Relaxed crystal structures

Hg11Cd12FeO24 (C2/m), relaxed in r2SCAN:
{"group": "C2/m", "cell": {"a": 14.06, "b": 10.389, "c": 11.976, "beta": 120.69}, "sites": [["Hg", "2a", 0, 0, 0], ["Hg", "4g", 0, 0.3339, 0], ["Hg", "4h", 0, 0.3306, 0.5], ["Hg", "4i", 0.4976, 0, 0.7506], ["Hg", "8j", 0.0002, 0.1661, 0.7483], ["Cd", "4i", 0.2484, 0, 0.8715], ["Cd", "4i", 0.2502, 0, 0.3757], ["Cd", "8j", 0.2459, 0.1658, 0.624], ["Cd", "8j", 0.2497, 0.334, 0.8756], ["Fe", "2c", 0, 0, 0.5], ["O", "4i", 0.1369, 0, 0.6391], ["O", "4i", 0.1539, 0, 0.1497], ["O", "4i", 0.3427, 0, 0.6018], ["O", "4i", 0.348, 0, 0.1001], ["O", "8j", 0.1539, 0.166, 0.899], ["O", "8j", 0.154, 0.1669, 0.4005], ["O", "8j", 0.1541, 0.3338, 0.1506], ["O", "8j", 0.1539, 0.3337, 0.6504]]}

Hg12Cd11TiO24 (C2/m), relaxed in r2SCAN:
{"group": "C2/m", "cell": {"a": 16.075, "b": 10.369, "c": 11.966, "beta": 128.74}, "sites": [["Hg", "4i", 0.2475, 0, 0.3749], ["Hg", "4i", 0.2475, 0, 0.8627], ["Hg", "8j", 0.2458, 0.1574, 0.626], ["Hg", "8j", 0.2481, 0.3328, 0.8733], ["Cd", "2a", 0, 0, 0], ["Cd", "4g", 0, 0.3321, 0], ["Cd", "4h", 0, 0.3338, 0.5], ["Cd", "4i", 0.4987, 0, 0.7496], ["Cd", "8j", 0.0002, 0.1663, 0.7491], ["Ti", "2c", 0, 0, 0.5], ["O", "4i", 0.0854, 0, 0.7128], ["O", "4i", 0.0888, 0, 0.2453], ["O", "4i", 0.4061, 0, 0.5036], ["O", "4i", 0.4072, 0, 0.0063], ["O", "8j", 0.0848, 0.1415, 0.501], ["O", "8j", 0.0887, 0.3308, 0.7391], ["O", "8j", 0.0931, 0.1652, 0.9925], ["O", "8j", 0.0955, 0.3298, 0.2498]]}

Hg12Cd11NiO24 (C2/m), relaxed in r2SCAN:
{"group": "C2/m", "cell": {"a": 15.108, "b": 10.345, "c": 11.997, "beta": 125.27}, "sites": [["Hg", "4i", 0.2463, 0, 0.8639], ["Hg", "4i", 0.2505, 0, 0.375], ["Hg", "8j", 0.2455, 0.1604, 0.6247], ["Hg", "8j", 0.2499, 0.1663, 0.123], ["Cd", "2a", 0, 0, 0], ["Cd", "4g", 0, 0.3325, 0], ["Cd", "4h", 0, 0.3298, 0.5], ["Cd", "4i", 0.4997, 0, 0.7513], ["Cd", "8j", 0.0013, 0.1645, 0.2554], ["Ni", "2c", 0, 0, 0.5], ["O", "4i", 0.0885, 0, 0.7154], ["O", "4i", 0.0927, 0, 0.2336], ["O", "4i", 0.4041, 0, 0.0122], ["O", "4i", 0.4082, 0, 0.5165], ["O", "8j", 0.0865, 0.1499, 0.4882], ["O", "8j", 0.0922, 0.1662, 0.9799], ["O", "8j", 0.0924, 0.3337, 0.7336], ["O", "8j", 0.0953, 0.331, 0.2375]]}

Hg11Cd12CoO24 (C2/m), relaxed in r2SCAN:
{"group": "C2/m", "cell": {"a": 15.936, "b": 10.445, "c": 12.067, "beta": 128.91}, "sites": [["Hg", "2a", 0, 0, 0], ["Hg", "4g", 0, 0.3355, 0], ["Hg", "4h", 0, 0.33, 0.5], ["Hg", "4i", 0.498, 0, 0.7501], ["Hg", "8j", 0.0001, 0.1648, 0.7474], ["Cd", "4i", 0.2481, 0, 0.8723], ["Cd", "4i", 0.2498, 0, 0.3751], ["Cd", "8j", 0.2472, 0.1661, 0.6231], ["Cd", "8j", 0.2498, 0.3335, 0.8752], ["Co", "2c", 0, 0, 0.5], ["O", "4i", 0.1397, 0, 0.6173], ["O", "4i", 0.159, 0, 0.1324], ["O", "4i", 0.3386, 0, 0.6178], ["O", "4i", 0.343, 0, 0.1181], ["O", "8j", 0.1593, 0.1658, 0.8825], ["O", "8j", 0.159, 0.1669, 0.3833], ["O", "8j", 0.1591, 0.3328, 0.6329], ["O", "8j", 0.1595, 0.3353, 0.1346]]}

Hg11Cd12CrO24 (Cm), relaxed in r2SCAN:
{"group": "Cm", "cell": {"a": 15.765, "b": 10.446, "c": 12.089, "beta": 128.17}, "sites": [["Hg", "2a", 0, 0, 0], ["Hg", "2a", 0.005, 0, 0.5003], ["Hg", "2a", 0.5023, 0, 0.2499], ["Hg", "4b", 0.0015, 0.1644, 0.249], ["Hg", "4b", 0.0018, 0.1694, 0.7499], ["Hg", "4b", 0.002, 0.3334, 0.9989], ["Hg", "4b", 0.0019, 0.3346, 0.5014], ["Cd", "2a", 0.2521, 0, 0.8749], ["Cd", "2a", 0.2547, 0, 0.3789], ["Cd", "2a", 0.7517, 0, 0.1243], ["Cd", "2a", 0.7516, 0, 0.6249], ["Cd", "4b", 0.2471, 0.335, 0.8714], ["Cd", "4b", 0.2519, 0.1662, 0.1252], ["Cd", "4b", 0.2526, 0.3334, 0.3752], ["Cd", "4b", 0.2548, 0.1664, 0.6259], ["Cr", "2a", 0.5, 0, 0.7878], ["O", "2a", 0.1591, 0, 0.1346], ["O", "2a", 0.1644, 0, 0.6347], ["O", "2a", 0.3433, 0, 0.1154], ["O", "2a", 0.3637, 0, 0.629], ["O", "2a", 0.639, 0, 0.8612], ["O", "2a", 0.6612, 0, 0.3844], ["O", "2a", 0.8407, 0, 0.8652], ["O", "2a", 0.8459, 0, 0.3666], ["O", "4b", 0.1609, 0.1649, 0.3857], ["O", "4b", 0.1609, 0.1665, 0.8853], ["O", "4b", 0.1608, 0.3326, 0.6341], ["O", "4b", 0.1616, 0.3341, 0.1354], ["O", "4b", 0.3424, 0.1681, 0.8649], ["O", "4b", 0.3418, 0.3357, 0.1126], ["O", "4b", 0.3429, 0.1659, 0.3651], ["O", "4b", 0.3428, 0.3333, 0.6144]]}

Hg12Cd11VO24 (C2/m), relaxed in r2SCAN:
{"group": "C2/m", "cell": {"a": 15.504, "b": 10.351, "c": 11.99, "beta": 126.55}, "sites": [["Hg", "4i", 0.2481, 0, 0.3746], ["Hg", "4i", 0.2477, 0, 0.8632], ["Hg", "8j", 0.2449, 0.1583, 0.6266], ["Hg", "8j", 0.2485, 0.3333, 0.8743], ["Cd", "2a", 0, 0, 0], ["Cd", "4g", 0, 0.332, 0], ["Cd", "4h", 0, 0.3326, 0.5], ["Cd", "4i", 0.4987, 0, 0.7501], ["Cd", "8j", 0.0006, 0.1653, 0.7483], ["V", "2c", 0, 0, 0.5], ["O", "4i", 0.0884, 0, 0.714], ["O", "4i", 0.0895, 0, 0.2377], ["O", "4i", 0.4058, 0, 0.0109], ["O", "4i", 0.4067, 0, 0.5114], ["O", "8j", 0.0843, 0.1417, 0.4925], ["O", "8j", 0.0896, 0.3322, 0.7336], ["O", "8j", 0.093, 0.1659, 0.9853], ["O", "8j", 0.0958, 0.3297, 0.2426]]}

Hg11Cd12FeO24 (C2/m), relaxed in r2SCANh:
{"group": "C2/m", "cell": {"a": 13.788, "b": 10.379, "c": 11.911, "beta": 119.64}, "sites": [["Hg", "2a", 0, 0, 0], ["Hg", "4g", 0, 0.3338, 0], ["Hg", "4h", 0, 0.3317, 0.5], ["Hg", "4i", 0.4979, 0, 0.7507], ["Hg", "8j", 0.0003, 0.1662, 0.7485], ["Cd", "4i", 0.2482, 0, 0.8713], ["Cd", "4i", 0.2498, 0, 0.3756], ["Cd", "8j", 0.2462, 0.1657, 0.6242], ["Cd", "8j", 0.2498, 0.334, 0.8756], ["Fe", "2c", 0, 0, 0.5], ["O", "4i", 0.1365, 0, 0.6413], ["O", "4i", 0.1524, 0, 0.151], ["O", "4i", 0.3445, 0, 0.6007], ["O", "4i", 0.3492, 0, 0.0987], ["O", "8j", 0.1525, 0.1662, 0.9004], ["O", "8j", 0.1522, 0.1667, 0.4019], ["O", "8j", 0.1524, 0.3339, 0.6513], ["O", "8j", 0.1526, 0.3336, 0.1517]]}
